Relaxed structures: I-42d SiO2(101) on Cmc21 Si2N2O(010)

2 cells of SiO2(101) on 1 of Si2N2O(010), with [010] along [001]; the film is strained by +1.1% and −0.8% in the plane and −0.5% along its normal. The learned potential PET-MAD placed the film on the substrate, for up to three pairs of terminations. DFT then relaxed up to 6 Å on each side of the interface, with the rest of the substrate held and the rest of the film rigid, and the same atoms of each slab alone.

The interface (28 N, 54 O and 48 Si atoms), relaxed in r2SCAN+rVV10:
130
Lattice="4.8488 0 0 0 8.8743 0 0 0 53.76" pbc="T T F"
O 0.42 4.437 7.238
N 3.148 6.303 7.249
N 3.146 2.575 7.253
Si 4.65 2.983 7.609
Si 4.651 5.891 7.608
O 2.526 0.001 8.146
Si 2.441 1.605 8.417
Si 2.442 7.27 8.415
N 0.771 2.058 8.633
N 0.772 6.817 8.631
N 3.169 1.896 10
N 3.17 6.978 10.001
Si 4.847 1.571 10.129
Si 4.848 7.303 10.126
O 0.305 0 10.37
O 2.665 4.436 10.871
Si 2.427 2.857 11.214
Si 2.427 6.016 11.214
N 0.75 2.496 11.371
N 0.751 6.38 11.371
N 3.174 2.507 12.732
N 3.174 6.367 12.732
Si 4.848 2.869 12.879
Si 4.848 6.005 12.879
O 0.255 4.437 13.22
O 2.679 0 13.623
Si 2.423 1.568 13.964
Si 2.423 7.306 13.964
N 0.749 1.93 14.111
N 0.749 6.944 14.111
N 3.174 1.93 15.476
N 3.174 6.944 15.476
Si 4.848 1.568 15.624
Si 4.848 7.306 15.624
O 0.255 0 15.964
O 2.679 4.437 16.368
Si 2.423 2.869 16.708
Si 2.423 6.005 16.708
N 0.749 2.507 16.856
N 0.749 6.367 16.856
N 3.174 2.507 18.221
N 3.174 6.367 18.221
Si 4.848 2.869 18.368
Si 4.848 6.005 18.368
O 0.255 4.437 18.709
O 2.679 0 19.112
Si 2.423 1.568 19.453
Si 2.423 7.306 19.453
N 0.749 1.93 19.601
N 0.749 6.944 19.601
N 3.154 1.977 20.958
N 3.199 6.908 20.958
Si 4.819 1.57 21.097
Si 0.012 7.311 21.111
O 0.216 0.008 21.425
O 2.632 4.451 22.064
Si 2.376 2.845 22.242
Si 2.476 6.069 22.277
N 0.711 2.448 22.364
N 0.814 6.462 22.374
N 3.099 2.311 23.71
N 3.279 6.606 23.738
Si 4.741 2.826 23.825
Si 0.055 6.035 23.841
O 4.836 4.428 23.974
Si 2.288 1.661 25.116
O 2.45 0.025 25.201
N 0.636 2.185 25.249
N 0.953 6.546 25.228
Si 2.536 7.251 25.177
O 3.033 2.452 26.325
O 3.48 6.734 26.437
Si 4.596 2.814 26.621
Si 0.115 6.044 26.655
O 4.789 4.423 26.811
O 1.023 6.578 27.889
O 4.819 2.061 28.024
O 2.492 1.084 29.307
O 3.267 5.578 29.313
Si 1.748 6.176 29.294
Si 3.982 1.729 29.379
O 0.892 4.945 29.882
O 4.842 0.556 30.061
O 3.869 3.111 30.217
O 1.78 7.519 30.191
Si 1.547 0.238 30.331
Si 4.212 4.686 30.311
O 1.771 0.708 31.854
O 4.196 5.145 31.854
Si 1.226 0.634 33.37
O 2.423 4.026 33.419
Si 3.65 5.071 33.37
O 4.847 8.463 33.419
O 0.716 2.08 33.875
O 3.141 6.518 33.875
O 2.423 0.136 34.33
O 4.847 4.573 34.33
Si 1.226 3.528 34.377
Si 3.65 7.965 34.377
O 1.771 3.455 35.894
O 4.196 7.892 35.894
Si 1.226 3.38 37.411
Si 3.65 7.817 37.411
O 4.847 2.335 37.459
O 2.423 6.772 37.459
O 3.141 0.39 37.916
O 0.716 4.827 37.916
Si 3.65 1.837 38.418
O 2.423 2.882 38.371
Si 1.226 6.274 38.418
O 4.847 7.32 38.371
O 4.196 1.764 39.935
O 1.771 6.201 39.935
Si 3.435 1.921 41.34
O 4.671 5.413 41.41
Si 1.133 6.335 41.418
O 2.947 3.435 41.524
O 2.207 0.921 41.551
O 0.595 7.837 41.772
Si 3.51 4.757 42.282
Si 1.036 0.329 42.505
O 4.617 1.568 42.527
O 2.271 5.795 42.459
O 4.267 4.157 43.6
O 1.373 0.087 44.018
Si 4.188 2.62 44.107
O 2.664 2.249 44.219
Si 1.743 1.229 45.214
O 0.357 2.154 45.193
O 2.387 0.794 46.522

The strained slab of I-42d SiO2(101) alone (40 O and 20 Si atoms), relaxed in r2SCAN+rVV10:
60
Lattice="4.8488 0 0 0 8.8743 0 0 0 34.56" pbc="T T F"
O 0.06 1.785 6.721
O 2.843 0.316 7.985
Si 4.208 1.302 7.963
O 0.27 0.283 9.001
Si 1.776 8.722 9.008
O 3.782 2.399 9.183
O 1.829 7.194 9.549
O 2.232 0.892 10.675
Si 3.475 2.127 10.696
O 4.713 5.544 10.725
Si 1.095 6.593 10.873
O 3.04 3.495 11.437
O 4.653 1.547 11.655
O 0.538 7.902 11.667
Si 1.036 0.542 11.823
Si 3.569 5.004 11.755
O 2.257 5.928 11.757
O 1.771 0.707 13.248
O 4.195 5.144 13.248
Si 1.226 0.633 14.765
O 2.423 4.025 14.813
Si 3.65 5.07 14.765
O 4.847 8.462 14.813
O 0.716 2.079 15.269
O 3.141 6.516 15.269
O 2.423 0.135 15.724
O 4.847 4.572 15.724
Si 1.225 3.526 15.771
Si 3.65 7.964 15.771
O 1.771 3.454 17.289
O 4.195 7.891 17.289
Si 1.226 3.379 18.805
Si 3.65 7.816 18.805
O 4.847 2.334 18.854
O 2.423 6.771 18.854
O 3.141 0.388 19.31
O 0.716 4.826 19.31
Si 3.65 1.836 19.812
O 2.423 2.881 19.765
Si 1.225 6.273 19.812
O 4.847 7.318 19.765
O 4.195 1.763 21.329
O 1.771 6.2 21.329
Si 3.435 1.92 22.734
O 4.671 5.412 22.804
Si 1.133 6.334 22.812
O 2.207 0.919 22.945
O 2.946 3.434 22.918
O 0.595 7.836 23.166
Si 3.51 4.755 23.677
Si 1.035 0.328 23.9
O 4.617 1.567 23.921
O 2.271 5.794 23.854
O 4.266 4.156 24.994
O 1.373 0.086 25.412
Si 4.188 2.619 25.501
O 2.664 2.248 25.613
Si 1.743 1.228 26.609
O 0.357 2.152 26.587
O 2.387 0.793 27.916

The interface (28 N, 54 O and 48 Si atoms), relaxed in r2SCAN+rVV10:
130
Lattice="4.8488 0 0 0 8.8743 0 0 0 53.76" pbc="T T F"
O 2.941 0.002 6.975
N 0.738 1.727 7.518
N 0.739 7.149 7.519
Si 2.283 1.341 7.648
Si 2.285 7.535 7.645
N 3.2 1.956 8.892
N 3.2 6.92 8.89
Si 0.031 1.547 9.026
Si 0.031 7.331 9.026
O 0.117 0.002 9.586
O 2.716 4.438 9.779
Si 2.417 2.892 10.132
Si 2.416 5.984 10.132
N 0.75 2.534 10.259
N 0.75 6.344 10.26
N 3.174 2.513 11.63
N 3.175 6.363 11.629
Si 0 2.872 11.774
Si 0 6.002 11.774
O 0.246 4.437 12.131
O 2.679 0 12.515
Si 2.423 1.568 12.855
Si 2.423 7.306 12.855
N 0.749 1.93 13.003
N 0.749 6.944 13.003
N 3.174 1.93 14.368
N 3.174 6.944 14.368
Si 4.848 1.568 14.515
Si 4.848 7.306 14.515
O 0.255 0 14.856
O 2.679 4.437 15.26
Si 2.423 2.869 15.6
Si 2.423 6.005 15.6
N 0.749 2.507 15.748
N 0.749 6.367 15.748
N 3.174 2.507 17.113
N 3.174 6.367 17.113
Si 4.848 2.869 17.26
Si 4.848 6.005 17.26
O 0.255 4.437 17.601
O 2.679 0 18.004
Si 2.423 1.568 18.345
Si 2.423 7.306 18.345
N 0.749 1.93 18.492
N 0.749 6.944 18.492
N 3.174 1.93 19.857
N 3.174 6.944 19.857
Si 4.848 1.568 20.005
Si 4.848 7.306 20.005
O 0.259 0.001 20.356
O 2.7 4.441 20.748
Si 2.425 2.877 21.086
Si 2.426 6.004 21.094
N 0.745 2.537 21.215
N 0.747 6.35 21.229
N 3.169 2.513 22.606
N 3.17 6.356 22.618
Si 0 2.873 22.731
Si 0 6.004 22.747
O 0.266 4.437 23.116
O 2.741 8.867 23.524
Si 2.429 1.555 23.836
N 0.736 1.861 23.91
N 0.748 7 23.94
Si 2.432 7.3 23.864
Si 0.005 1.592 25.446
N 3.17 1.94 25.375
N 3.164 6.987 25.376
Si 0.011 7.383 25.433
O 0.334 0.042 25.886
O 0.746 2.665 26.425
O 2.88 4.397 26.505
Si 2.362 2.857 26.607
O 0.26 6.2 26.565
Si 3.462 5.887 26.691
O 2.606 2.257 28.088
O 3.124 6.428 28.162
Si 2.03 2.493 29.593
O 1.581 4.052 29.677
Si 3.549 6.875 29.655
O 3.984 8.436 29.671
O 0.87 1.46 30.072
O 4.625 5.853 30.334
O 3.292 2.137 30.521
O 2.178 6.666 30.47
Si 4.299 0.871 30.589
Si 1.282 5.332 30.637
O 4.123 0.352 32.109
O 1.699 4.789 32.109
Si 3.578 0.277 33.626
Si 1.153 4.714 33.626
O 4.775 3.669 33.674
O 2.35 8.106 33.674
O 3.068 1.724 34.131
O 0.644 6.161 34.131
Si 3.578 3.171 34.633
O 2.351 4.216 34.586
Si 1.153 7.608 34.633
O 4.775 8.654 34.586
O 4.123 3.098 36.15
O 1.699 7.535 36.15
O 2.35 1.978 37.715
Si 3.578 3.023 37.667
O 4.775 6.415 37.715
Si 1.153 7.46 37.667
O 0.644 0.033 38.171
O 3.068 4.47 38.171
O 4.775 2.526 38.626
O 2.351 6.963 38.626
Si 1.153 1.48 38.674
Si 3.578 5.917 38.674
O 1.699 1.407 40.191
O 4.123 5.844 40.191
Si 3.363 6.002 41.596
O 4.599 0.619 41.666
Si 1.061 1.541 41.673
O 2.135 5.001 41.806
O 2.874 7.516 41.78
O 0.522 3.043 42.027
Si 3.437 8.837 42.538
O 2.198 1.001 42.715
Si 0.963 4.409 42.761
O 4.545 5.648 42.783
O 4.194 8.238 43.855
O 1.301 4.168 44.274
Si 4.116 6.701 44.362
O 2.592 6.329 44.475
O 0.284 6.234 45.449
Si 1.671 5.31 45.47
O 2.315 4.875 46.777
